Relaxed structures from a DFT study of the reaction H* + H* → H2(g) (recombinative desorption) at neighbouring atoms of two dimers in one row (Si-H and Si-H) on otherwise clean Si(001)-2×1, with one P atom just under the site

They can include metastable forms and reference structures, such as a clean host or a free molecule. Learned potentials proposed many of the starting structures, and made any amorphous part.

A slab (H34PSi111, net moment 1 μB), relaxed in r2SCAN+rVV10 with the first 64 atoms held:
146
Lattice="15.3748 0 0 0 15.3748 0 0 0 22.5" pbc="T T F"
H 1.922 0.789 6
H 5.766 0.789 6
H 9.609 0.789 6
H 13.453 0.789 6
H 1.922 3.055 6
H 5.766 3.055 6
H 9.609 3.055 6
H 13.453 3.055 6
H 1.922 4.633 6
H 5.766 4.633 6
H 9.609 4.633 6
H 13.453 4.633 6
H 1.922 6.899 6
H 5.766 6.899 6
H 9.609 6.899 6
H 13.453 6.899 6
H 1.922 8.476 6
H 5.766 8.476 6
H 9.609 8.476 6
H 13.453 8.476 6
H 1.922 10.742 6
H 5.766 10.742 6
H 9.609 10.742 6
H 13.453 10.742 6
H 1.922 12.32 6
H 5.766 12.32 6
H 9.609 12.32 6
H 13.453 12.32 6
H 1.922 14.586 6
H 5.766 14.586 6
H 9.609 14.586 6
H 13.453 14.586 6
Si 1.922 1.922 6.968
Si 5.766 1.922 6.968
Si 9.609 1.922 6.968
Si 13.453 1.922 6.968
Si 1.922 5.766 6.968
Si 5.766 5.766 6.968
Si 9.609 5.766 6.968
Si 13.453 5.766 6.968
Si 1.922 9.609 6.968
Si 5.766 9.609 6.968
Si 9.609 9.609 6.968
Si 13.453 9.609 6.968
Si 1.922 13.453 6.968
Si 5.766 13.453 6.968
Si 9.609 13.453 6.968
Si 13.453 13.453 6.968
Si 0 1.922 8.327
Si 3.844 1.922 8.327
Si 7.687 1.922 8.327
Si 11.531 1.922 8.327
Si 0 5.766 8.327
Si 3.844 5.766 8.327
Si 7.687 5.766 8.327
Si 11.531 5.766 8.327
Si 0 9.609 8.327
Si 3.844 9.609 8.327
Si 7.687 9.609 8.327
Si 11.531 9.609 8.327
Si 0 13.453 8.327
Si 3.844 13.453 8.327
Si 7.687 13.453 8.327
Si 11.531 13.453 8.327
Si 11.539 0.002 9.69
Si 15.31 0.002 9.679
Si 3.899 3.844 9.676
Si 7.674 3.841 9.675
Si 11.587 3.846 9.69
Si 15.35 3.846 9.69
Si 3.867 7.683 9.687
Si 7.645 7.691 9.677
Si 11.563 7.687 9.683
Si 15.322 7.685 9.68
Si 3.905 11.532 9.68
Si 7.671 11.534 9.685
Si 11.582 11.53 9.69
Si 15.35 11.53 9.689
Si 3.859 15.373 9.685
Si 7.626 15.372 9.684
Si 1.951 3.842 10.939
Si 1.9 7.684 10.945
Si 9.597 7.735 10.941
Si 1.95 11.528 10.937
Si 1.888 15.371 10.938
Si 9.624 3.848 10.954
Si 9.628 11.536 10.959
Si 9.573 15.37 10.958
Si 13.424 0.008 11.137
Si 5.797 3.819 11.118
Si 5.762 7.702 11.131
Si 13.444 7.686 11.137
Si 5.79 11.533 11.135
Si 13.47 11.52 11.148
Si 5.737 15.356 11.139
Si 13.472 3.854 11.155
Si 9.698 5.803 12.224
Si 1.915 1.919 12.26
Si 9.592 1.926 12.282
Si 1.955 5.759 12.271
Si 1.925 9.609 12.268
Si 9.626 9.632 12.292
Si 1.922 13.45 12.266
Si 9.577 13.452 12.284
Si 5.745 1.908 12.535
Si 5.786 5.75 12.498
Si 5.772 9.614 12.544
Si 13.466 13.459 12.533
Si 13.447 1.926 12.555
Si 13.442 5.778 12.562
Si 13.438 9.596 12.557
Si 5.778 13.445 12.562
P 7.867 5.781 13.635
Si 0.107 1.815 13.804
Si 7.752 1.783 13.804
Si 3.726 2.023 13.796
Si 11.41 2.021 13.807
Si 3.781 5.651 13.823
Si 11.406 5.831 13.823
Si 0.12 5.872 13.798
Si 0.104 9.493 13.796
Si 11.413 9.501 13.803
Si 7.805 9.576 13.77
Si 3.746 9.721 13.793
Si 3.74 13.339 13.798
Si 11.442 13.401 13.778
Si 7.807 13.487 13.819
Si 0.108 13.558 13.801
Si 8.722 3.795 14.434
Si 10.499 0.008 14.548
Si 1.001 3.844 14.534
Si 2.882 7.688 14.533
Si 0.987 11.523 14.531
Si 2.852 15.365 14.533
Si 8.542 7.635 14.933
Si 10.786 11.473 14.927
Si 8.391 11.514 14.993
Si 10.896 3.915 15.152
Si 10.922 7.665 15.236
Si 3.229 3.832 15.27
Si 0.659 7.682 15.253
Si 3.212 11.528 15.258
Si 8.281 15.347 15.251
Si 0.629 15.372 15.26
H 7.758 7.398 16.181
H 7.878 11.503 16.393

A slab (H34PSi111, net moment 1 μB), relaxed in r2SCAN+rVV10 with the first 64 atoms held:
146
Lattice="15.3748 0 0 0 15.3748 0 0 0 22.5" pbc="T T F"
H 1.922 0.789 6
H 5.766 0.789 6
H 9.609 0.789 6
H 13.453 0.789 6
H 1.922 3.055 6
H 5.766 3.055 6
H 9.609 3.055 6
H 13.453 3.055 6
H 1.922 4.633 6
H 5.766 4.633 6
H 9.609 4.633 6
H 13.453 4.633 6
H 1.922 6.899 6
H 5.766 6.899 6
H 9.609 6.899 6
H 13.453 6.899 6
H 1.922 8.476 6
H 5.766 8.476 6
H 9.609 8.476 6
H 13.453 8.476 6
H 1.922 10.742 6
H 5.766 10.742 6
H 9.609 10.742 6
H 13.453 10.742 6
H 1.922 12.32 6
H 5.766 12.32 6
H 9.609 12.32 6
H 13.453 12.32 6
H 1.922 14.586 6
H 5.766 14.586 6
H 9.609 14.586 6
H 13.453 14.586 6
Si 1.922 1.922 6.968
Si 5.766 1.922 6.968
Si 9.609 1.922 6.968
Si 13.453 1.922 6.968
Si 1.922 5.766 6.968
Si 5.766 5.766 6.968
Si 9.609 5.766 6.968
Si 13.453 5.766 6.968
Si 1.922 9.609 6.968
Si 5.766 9.609 6.968
Si 9.609 9.609 6.968
Si 13.453 9.609 6.968
Si 1.922 13.453 6.968
Si 5.766 13.453 6.968
Si 9.609 13.453 6.968
Si 13.453 13.453 6.968
Si 0 1.922 8.327
Si 3.844 1.922 8.327
Si 7.687 1.922 8.327
Si 11.531 1.922 8.327
Si 0 5.766 8.327
Si 3.844 5.766 8.327
Si 7.687 5.766 8.327
Si 11.531 5.766 8.327
Si 0 9.609 8.327
Si 3.844 9.609 8.327
Si 7.687 9.609 8.327
Si 11.531 9.609 8.327
Si 0 13.453 8.327
Si 3.844 13.453 8.327
Si 7.687 13.453 8.327
Si 11.531 13.453 8.327
Si 3.9 0.002 9.676
Si 7.671 0.001 9.685
Si 11.585 -0.001 9.689
Si 15.351 0 9.685
Si 3.863 3.847 9.688
Si 7.628 3.843 9.675
Si 11.549 3.846 9.686
Si 15.314 3.845 9.681
Si 3.905 7.684 9.678
Si 7.674 7.686 9.678
Si 11.586 7.685 9.69
Si 15.358 7.686 9.685
Si 3.863 11.532 9.687
Si 7.64 11.531 9.687
Si 11.554 11.531 9.684
Si 15.309 11.531 9.683
Si 1.948 0.001 10.936
Si 1.895 3.848 10.944
Si 9.574 3.834 10.941
Si 1.956 7.691 10.94
Si 1.89 11.533 10.94
Si 9.624 7.699 10.957
Si 9.597 11.516 10.951
Si 9.63 15.362 10.958
Si 5.786 0.004 11.126
Si 5.752 3.834 11.139
Si 13.428 3.846 11.139
Si 5.797 7.702 11.126
Si 13.482 7.694 11.139
Si 5.747 11.532 11.137
Si 13.427 11.526 11.147
Si 13.475 15.372 11.145
Si 1.919 1.921 12.263
Si 9.608 1.916 12.273
Si 1.954 5.772 12.27
Si 9.627 5.755 12.255
Si 1.92 9.611 12.269
Si 9.623 9.613 12.285
Si 9.638 13.433 12.273
Si 1.92 13.456 12.266
Si 5.759 1.915 12.546
Si 13.455 1.926 12.548
Si 5.798 5.774 12.528
Si 13.455 5.77 12.537
Si 5.765 9.611 12.543
Si 5.755 13.465 12.533
Si 13.43 9.603 12.557
Si 13.445 13.451 12.554
P 7.85 5.753 13.692
Si 3.731 1.811 13.797
Si 11.428 1.826 13.805
Si 0.108 2.028 13.801
Si 7.779 2.079 13.794
Si 0.119 5.664 13.795
Si 3.777 5.877 13.828
Si 11.433 5.899 13.816
Si 3.741 9.502 13.796
Si 11.402 9.496 13.805
Si 7.802 9.582 13.762
Si 0.096 9.713 13.797
Si 0.102 13.344 13.799
Si 7.792 13.434 13.761
Si 11.418 13.501 13.805
Si 3.735 13.568 13.799
Si 8.713 0.073 14.537
Si 2.861 3.845 14.531
Si 10.557 3.873 14.494
Si 0.996 7.692 14.536
Si 2.858 11.533 14.53
Si 0.988 15.371 14.537
Si 8.483 7.629 14.922
Si 10.829 11.503 14.882
Si 8.444 11.511 14.988
Si 8.287 3.967 15.176
Si 0.635 11.528 15.25
Si 10.925 15.366 15.217
Si 3.213 0.002 15.265
Si 0.637 3.849 15.254
Si 3.224 7.698 15.269
Si 10.888 7.679 15.289
H 7.719 7.43 16.188
H 7.9 11.538 16.375

A slab (H32PSi111, net moment 1 μB), relaxed in r2SCAN+rVV10 with the first 64 atoms held:
144
Lattice="15.3748 0 0 0 15.3748 0 0 0 22.5" pbc="T T F"
H 1.922 0.789 6
H 5.766 0.789 6
H 9.609 0.789 6
H 13.453 0.789 6
H 1.922 3.055 6
H 5.766 3.055 6
H 9.609 3.055 6
H 13.453 3.055 6
H 1.922 4.633 6
H 5.766 4.633 6
H 9.609 4.633 6
H 13.453 4.633 6
H 1.922 6.899 6
H 5.766 6.899 6
H 9.609 6.899 6
H 13.453 6.899 6
H 1.922 8.476 6
H 5.766 8.476 6
H 9.609 8.476 6
H 13.453 8.476 6
H 1.922 10.742 6
H 5.766 10.742 6
H 9.609 10.742 6
H 13.453 10.742 6
H 1.922 12.32 6
H 5.766 12.32 6
H 9.609 12.32 6
H 13.453 12.32 6
H 1.922 14.586 6
H 5.766 14.586 6
H 9.609 14.586 6
H 13.453 14.586 6
Si 1.922 1.922 6.968
Si 5.766 1.922 6.968
Si 9.609 1.922 6.968
Si 13.453 1.922 6.968
Si 1.922 5.766 6.968
Si 5.766 5.766 6.968
Si 9.609 5.766 6.968
Si 13.453 5.766 6.968
Si 1.922 9.609 6.968
Si 5.766 9.609 6.968
Si 9.609 9.609 6.968
Si 13.453 9.609 6.968
Si 1.922 13.453 6.968
Si 5.766 13.453 6.968
Si 9.609 13.453 6.968
Si 13.453 13.453 6.968
Si 0 1.922 8.327
Si 3.844 1.922 8.327
Si 7.687 1.922 8.327
Si 11.531 1.922 8.327
Si 0 5.766 8.327
Si 3.844 5.766 8.327
Si 7.687 5.766 8.327
Si 11.531 5.766 8.327
Si 0 9.609 8.327
Si 3.844 9.609 8.327
Si 7.687 9.609 8.327
Si 11.531 9.609 8.327
Si 0 13.453 8.327
Si 3.844 13.453 8.327
Si 7.687 13.453 8.327
Si 11.531 13.453 8.327
Si 3.9 0.001 9.677
Si 7.67 0 9.682
Si 11.582 0 9.69
Si 15.348 0.001 9.689
Si 3.868 3.847 9.689
Si 7.639 3.843 9.678
Si 11.557 3.844 9.683
Si 15.322 3.843 9.679
Si 3.898 7.685 9.676
Si 7.668 7.689 9.675
Si 11.575 7.684 9.693
Si 15.35 7.686 9.688
Si 3.861 11.533 9.685
Si 7.64 11.53 9.687
Si 11.551 11.53 9.685
Si 15.311 11.532 9.681
Si 1.947 0.003 10.938
Si 1.9 3.846 10.945
Si 9.589 3.818 10.941
Si 1.949 7.688 10.94
Si 1.89 11.536 10.939
Si 9.624 0.001 10.954
Si 9.61 7.689 10.961
Si 9.594 11.524 10.956
Si 5.787 0.009 11.124
Si 5.759 3.829 11.139
Si 13.439 3.83 11.133
Si 5.791 7.699 11.12
Si 13.469 7.682 11.146
Si 5.744 11.542 11.133
Si 13.429 11.536 11.143
Si 13.47 0.004 11.152
Si 9.628 5.745 12.242
Si 1.926 1.922 12.27
Si 9.628 1.912 12.287
Si 1.959 5.77 12.272
Si 1.917 9.612 12.262
Si 9.605 9.607 12.287
Si 9.63 13.448 12.266
Si 1.917 13.458 12.267
Si 13.471 5.747 12.536
Si 5.799 5.773 12.519
Si 5.732 9.616 12.528
Si 13.462 9.607 12.548
Si 5.75 13.47 12.535
Si 5.78 1.912 12.552
Si 13.44 1.927 12.566
Si 13.443 13.455 12.559
P 7.845 5.697 13.682
Si 3.749 1.811 13.796
Si 11.405 1.872 13.811
Si 0.108 2.03 13.801
Si 7.799 2.092 13.803
Si 0.129 5.652 13.802
Si 11.43 5.695 13.773
Si 3.783 5.876 13.824
Si 3.724 9.504 13.798
Si 7.754 9.608 13.76
Si 11.429 9.601 13.786
Si 0.111 9.715 13.805
Si 0.101 13.349 13.802
Si 7.784 13.467 13.764
Si 11.409 13.546 13.8
Si 3.733 13.572 13.801
Si 0.992 0.002 14.536
Si 8.729 0.091 14.541
Si 2.881 3.841 14.538
Si 1 7.684 14.536
Si 2.854 11.541 14.532
Si 8.418 7.617 14.804
Si 10.65 3.812 14.895
Si 10.75 7.636 14.862
Si 8.464 11.532 14.898
Si 10.782 11.559 14.866
Si 10.941 0.016 15.213
Si 8.244 3.953 15.25
Si 3.217 0.006 15.266
Si 0.657 3.84 15.259
Si 3.227 7.695 15.269
Si 0.633 11.534 15.258

A slab (H36PSi111, net moment 1 μB), relaxed in r2SCAN+rVV10 with the first 64 atoms held:
148
Lattice="15.3748 0 0 0 15.3748 0 0 0 22.5" pbc="T T F"
H 1.922 0.789 6
H 5.766 0.789 6
H 9.609 0.789 6
H 13.453 0.789 6
H 1.922 3.055 6
H 5.766 3.055 6
H 9.609 3.055 6
H 13.453 3.055 6
H 1.922 4.633 6
H 5.766 4.633 6
H 9.609 4.633 6
H 13.453 4.633 6
H 1.922 6.899 6
H 5.766 6.899 6
H 9.609 6.899 6
H 13.453 6.899 6
H 1.922 8.476 6
H 5.766 8.476 6
H 9.609 8.476 6
H 13.453 8.476 6
H 1.922 10.742 6
H 5.766 10.742 6
H 9.609 10.742 6
H 13.453 10.742 6
H 1.922 12.32 6
H 5.766 12.32 6
H 9.609 12.32 6
H 13.453 12.32 6
H 1.922 14.586 6
H 5.766 14.586 6
H 9.609 14.586 6
H 13.453 14.586 6
Si 1.922 1.922 6.968
Si 5.766 1.922 6.968
Si 9.609 1.922 6.968
Si 13.453 1.922 6.968
Si 1.922 5.766 6.968
Si 5.766 5.766 6.968
Si 9.609 5.766 6.968
Si 13.453 5.766 6.968
Si 1.922 9.609 6.968
Si 5.766 9.609 6.968
Si 9.609 9.609 6.968
Si 13.453 9.609 6.968
Si 1.922 13.453 6.968
Si 5.766 13.453 6.968
Si 9.609 13.453 6.968
Si 13.453 13.453 6.968
Si 0 1.922 8.327
Si 3.844 1.922 8.327
Si 7.687 1.922 8.327
Si 11.531 1.922 8.327
Si 0 5.766 8.327
Si 3.844 5.766 8.327
Si 7.687 5.766 8.327
Si 11.531 5.766 8.327
Si 0 9.609 8.327
Si 3.844 9.609 8.327
Si 7.687 9.609 8.327
Si 11.531 9.609 8.327
Si 0 13.453 8.327
Si 3.844 13.453 8.327
Si 7.687 13.453 8.327
Si 11.531 13.453 8.327
Si 3.902 0.001 9.679
Si 7.676 -0.001 9.689
Si 11.577 -0.001 9.697
Si 15.346 0 9.691
Si 3.869 3.847 9.69
Si 7.641 3.844 9.681
Si 11.554 3.845 9.686
Si 15.321 3.843 9.68
Si 3.896 7.685 9.674
Si 7.663 7.691 9.67
Si 11.579 7.685 9.69
Si 15.352 7.686 9.686
Si 3.859 11.533 9.684
Si 7.635 11.529 9.682
Si 11.556 11.53 9.68
Si 15.312 11.531 9.679
Si 1.948 0.003 10.937
Si 1.9 3.846 10.945
Si 1.95 7.688 10.94
Si 9.609 7.698 10.946
Si 1.89 11.535 10.94
Si 9.593 11.523 10.938
Si 9.59 3.821 10.952
Si 9.625 15.371 10.978
Si 5.79 0.008 11.129
Si 5.761 3.829 11.141
Si 13.438 3.831 11.135
Si 5.789 7.702 11.117
Si 13.471 7.684 11.143
Si 5.742 11.54 11.131
Si 13.431 11.533 11.139
Si 13.468 0.002 11.157
Si 9.63 5.76 12.233
Si 1.927 1.922 12.269
Si 9.627 1.917 12.309
Si 1.957 5.77 12.272
Si 1.917 9.611 12.263
Si 9.606 9.614 12.262
Si 9.629 13.43 12.269
Si 1.918 13.458 12.267
Si 5.799 5.778 12.515
Si 13.464 5.751 12.534
Si 5.745 9.617 12.526
Si 13.449 9.607 12.544
Si 5.757 13.464 12.535
Si 5.782 1.913 12.556
Si 13.44 1.928 12.57
Si 13.437 13.448 12.559
P 7.851 5.717 13.675
Si 7.781 9.605 13.742
Si 3.749 1.811 13.796
Si 11.412 1.885 13.828
Si 0.109 2.031 13.8
Si 7.797 2.087 13.818
Si 0.124 5.653 13.801
Si 11.418 5.731 13.766
Si 3.784 5.876 13.822
Si 3.731 9.504 13.793
Si 11.405 9.605 13.771
Si 0.104 9.714 13.8
Si 0.099 13.347 13.799
Si 7.792 13.429 13.768
Si 11.401 13.49 13.802
Si 3.736 13.57 13.799
Si 0.991 -0.001 14.533
Si 8.713 0.069 14.541
Si 2.882 3.842 14.536
Si 0.997 7.686 14.533
Si 2.856 11.538 14.529
Si 10.651 3.839 14.893
Si 8.375 7.62 14.871
Si 10.781 7.658 14.953
Si 8.423 11.51 15.003
Si 10.828 11.534 14.993
Si 8.25 3.97 15.244
Si 10.924 15.368 15.171
Si 3.217 0.004 15.263
Si 0.658 3.842 15.257
Si 3.225 7.697 15.265
Si 0.634 11.531 15.252
H 7.753 7.429 16.212
H 11.229 7.652 16.375
H 7.864 11.509 16.386
H 11.345 11.503 16.393

A slab (H34PSi111, net moment 1 μB), relaxed in r2SCAN+rVV10 with the first 64 atoms held:
146
Lattice="15.3748 0 0 0 15.3748 0 0 0 22.5" pbc="T T F"
H 1.922 0.789 6
H 5.766 0.789 6
H 9.609 0.789 6
H 13.453 0.789 6
H 1.922 3.055 6
H 5.766 3.055 6
H 9.609 3.055 6
H 13.453 3.055 6
H 1.922 4.633 6
H 5.766 4.633 6
H 9.609 4.633 6
H 13.453 4.633 6
H 1.922 6.899 6
H 5.766 6.899 6
H 9.609 6.899 6
H 13.453 6.899 6
H 1.922 8.476 6
H 5.766 8.476 6
H 9.609 8.476 6
H 13.453 8.476 6
H 1.922 10.742 6
H 5.766 10.742 6
H 9.609 10.742 6
H 13.453 10.742 6
H 1.922 12.32 6
H 5.766 12.32 6
H 9.609 12.32 6
H 13.453 12.32 6
H 1.922 14.586 6
H 5.766 14.586 6
H 9.609 14.586 6
H 13.453 14.586 6
Si 1.922 1.922 6.968
Si 5.766 1.922 6.968
Si 9.609 1.922 6.968
Si 13.453 1.922 6.968
Si 1.922 5.766 6.968
Si 5.766 5.766 6.968
Si 9.609 5.766 6.968
Si 13.453 5.766 6.968
Si 1.922 9.609 6.968
Si 5.766 9.609 6.968
Si 9.609 9.609 6.968
Si 13.453 9.609 6.968
Si 1.922 13.453 6.968
Si 5.766 13.453 6.968
Si 9.609 13.453 6.968
Si 13.453 13.453 6.968
Si 0 1.922 8.327
Si 3.844 1.922 8.327
Si 7.687 1.922 8.327
Si 11.531 1.922 8.327
Si 0 5.766 8.327
Si 3.844 5.766 8.327
Si 7.687 5.766 8.327
Si 11.531 5.766 8.327
Si 0 9.609 8.327
Si 3.844 9.609 8.327
Si 7.687 9.609 8.327
Si 11.531 9.609 8.327
Si 0 13.453 8.327
Si 3.844 13.453 8.327
Si 7.687 13.453 8.327
Si 11.531 13.453 8.327
Si 3.901 0.001 9.678
Si 7.673 -0.001 9.687
Si 11.576 -0.001 9.696
Si 15.347 0.001 9.689
Si 3.867 3.847 9.688
Si 7.64 3.845 9.68
Si 11.553 3.846 9.686
Si 15.321 3.843 9.679
Si 3.897 7.685 9.674
Si 7.666 7.69 9.674
Si 11.578 7.685 9.692
Si 15.353 7.685 9.686
Si 3.86 11.532 9.683
Si 7.637 11.529 9.685
Si 11.555 11.529 9.681
Si 15.314 11.532 9.678
Si 1.948 0.003 10.937
Si 1.9 3.845 10.944
Si 1.951 7.688 10.939
Si 1.891 11.535 10.939
Si 9.596 11.522 10.946
Si 9.588 3.825 10.952
Si 9.612 7.694 10.956
Si 9.623 15.37 10.974
Si 5.787 0.008 11.126
Si 5.757 3.828 11.138
Si 13.438 3.832 11.133
Si 5.788 7.701 11.117
Si 13.473 7.683 11.142
Si 5.742 11.54 11.131
Si 13.433 11.535 11.136
Si 13.469 0.004 11.153
Si 9.625 5.759 12.248
Si 1.925 1.921 12.27
Si 9.622 1.917 12.298
Si 1.957 5.769 12.27
Si 1.919 9.611 12.262
Si 9.599 9.611 12.275
Si 9.625 13.431 12.275
Si 1.918 13.457 12.266
Si 5.796 5.774 12.514
Si 13.47 5.751 12.533
Si 5.742 9.615 12.526
Si 13.463 9.609 12.538
Si 5.753 13.466 12.533
Si 5.779 1.913 12.554
Si 13.442 1.929 12.565
Si 13.445 13.451 12.553
P 7.84 5.711 13.678
Si 3.747 1.81 13.796
Si 11.409 1.886 13.811
Si 0.108 2.032 13.802
Si 7.794 2.09 13.811
Si 0.127 5.653 13.801
Si 11.432 5.728 13.777
Si 3.782 5.875 13.822
Si 3.732 9.504 13.794
Si 7.771 9.605 13.75
Si 11.428 9.61 13.769
Si 0.11 9.716 13.802
Si 0.102 13.348 13.8
Si 7.784 13.434 13.768
Si 11.414 13.509 13.797
Si 3.735 13.571 13.798
Si 0.988 0.002 14.537
Si 8.709 0.073 14.535
Si 2.878 3.841 14.535
Si 0.999 7.686 14.534
Si 2.856 11.539 14.528
Si 10.647 3.833 14.881
Si 8.375 7.617 14.868
Si 10.771 7.662 14.902
Si 10.812 11.544 14.926
Si 8.419 11.513 14.999
Si 10.922 0.006 15.165
Si 8.245 3.965 15.243
Si 3.215 0.004 15.264
Si 0.654 3.842 15.261
Si 3.226 7.696 15.265
Si 0.635 11.534 15.255
H 7.763 7.421 16.211
H 7.876 11.518 16.387
